Relaxed structures: Zn0.375Cd0.625Se/Cd0.25Mg0.75S0.375Se0.625 on InP(001)

Each layer is strained to the substrate's lattice, and an alloy is one quasirandom cell.

Bulk Cd0.25Mg0.75S0.375Se0.625, strained in its (001) plane (4 Cd, 12 Mg, 6 S and 10 Se atoms), relaxed in r2SCAN+rVV10:
32
Lattice="8.3226 0 0 0 8.3226 0 0 0 11.704" pbc="T T T"
Mg 8.319 4.227 0.699
Mg 4.178 4.166 0.759
Mg 8.321 8.228 0.806
Mg 4.166 8.302 0.904
Se 2.072 4.241 2.185
Se 6.265 4.185 2.224
S 2.061 8.236 2.178
S 6.267 8.294 2.215
Cd 2.055 2.025 3.614
Mg 6.299 2.015 3.589
Mg 2.089 6.307 3.703
Mg 6.228 6.305 3.664
S 8.267 2.066 5.03
S 8.309 6.262 4.968
Se 4.23 2.074 5.122
S 4.17 6.28 5.056
Cd 8.292 4.181 6.454
Mg 4.168 4.266 6.485
Mg 4.167 8.254 6.533
Cd 8.292 8.308 6.486
Se 2.107 4.244 8.005
Se 2.103 8.239 8.017
Se 6.195 4.197 8.065
Se 6.198 8.29 8.077
Cd 2.095 2.079 9.516
Mg 6.241 2.078 9.505
Mg 2.019 6.244 9.612
Mg 6.301 6.246 9.61
Se 4.163 6.273 11.029
S 8.32 6.256 11.014
Se 4.223 2.039 11.078
Se 8.275 2.044 11.061

A superlattice of the two layers (20 Cd, 19 Mg, 11 S, 37 Se and 9 Zn atoms), relaxed in r2SCAN:
96
Lattice="8.3226 0 0 0 8.3226 0 0 0 35.5923" pbc="T T T"
Zn 8.303 0.033 0.699
Cd 8.309 4.133 0.668
Cd 4.165 4.177 0.717
Cd 4.159 8.31 0.785
Se 1.936 0.108 2.204
Se 6.37 0.099 2.226
Se 2.062 4.053 2.303
Se 6.252 4.058 2.325
Zn 2.037 2.048 3.731
Zn 6.281 2.047 3.74
Cd 2.02 6.276 3.723
Cd 6.299 6.274 3.749
Se 4.157 1.958 5.054
Se 0.001 2.078 5.189
Se 4.153 6.337 5.253
Se 0.007 6.229 5.402
Zn 0.003 0.039 6.636
Zn 4.158 0.034 6.611
Cd 4.161 4.091 6.644
Zn 0.005 4.104 6.657
Se 2.084 0.018 7.977
Se 6.239 0.017 7.973
Se 1.965 4.155 8.121
Se 6.362 4.155 8.116
Cd 2.031 2.034 9.674
Cd 6.297 2.034 9.671
Cd 2.034 6.299 9.68
Cd 6.292 6.299 9.678
Se 4.164 2.087 11.195
Se 4.164 6.243 11.25
Se 0.003 1.96 11.351
Se 0.002 6.373 11.4
Cd 4.163 0.036 12.837
Cd 0.005 4.141 12.841
Cd 4.162 4.132 12.846
Zn 0.007 0.036 12.874
Se 1.985 0.114 14.342
Se 6.346 0.119 14.333
Se 2.083 4.059 14.467
Se 6.245 4.055 14.46
Zn 2.057 2.048 15.885
Zn 6.269 2.047 15.882
Cd 2.067 6.29 15.881
Cd 6.263 6.291 15.858
Se 4.165 2.015 17.239
Se 0.001 2.036 17.298
Se 4.175 6.289 17.453
Se 8.316 6.278 17.491
Mg 4.179 4.106 18.754
Mg 8.312 4.119 18.809
Mg 4.174 0.043 18.924
Mg 8.318 0.033 18.95
Se 2.1 4.204 20.243
S 6.237 0.018 20.304
Se 6.229 4.138 20.291
S 2.094 8.28 20.26
Cd 2.076 2.036 21.742
Mg 6.275 2.019 21.724
Mg 2.104 6.304 21.734
Mg 6.221 6.301 21.708
S 8.314 6.263 23.015
S 8.266 2.066 23.13
S 4.172 6.262 23.123
Se 4.231 2.066 23.266
Cd 8.297 4.197 24.541
Mg 4.178 4.27 24.589
Mg 4.176 8.218 24.619
Cd 8.298 8.292 24.578
Se 2.112 4.246 26.104
Se 2.115 8.236 26.119
Se 6.201 4.192 26.166
Se 6.198 8.29 26.178
Cd 2.106 2.082 27.631
Mg 6.229 2.078 27.625
Mg 2.026 6.242 27.711
Mg 6.295 6.242 27.699
Se 4.167 6.25 29.143
S 8.315 6.256 29.096
Se 4.225 2.062 29.229
Se 8.271 2.055 29.174
Mg 8.306 4.249 30.508
Mg 8.31 8.218 30.595
Mg 4.186 4.187 30.651
Mg 4.177 8.282 30.71
Se 2.031 4.273 32.031
S 2.045 8.205 31.959
S 6.283 8.264 32.021
Se 6.304 4.214 32.099
Cd 1.973 2.001 33.373
Mg 6.351 1.985 33.377
Mg 2.045 6.342 33.562
Mg 6.273 6.338 33.561
Se 4.213 2.055 34.757
S 4.158 6.27 34.838
S 8.26 1.943 34.904
S 8.32 6.381 34.963
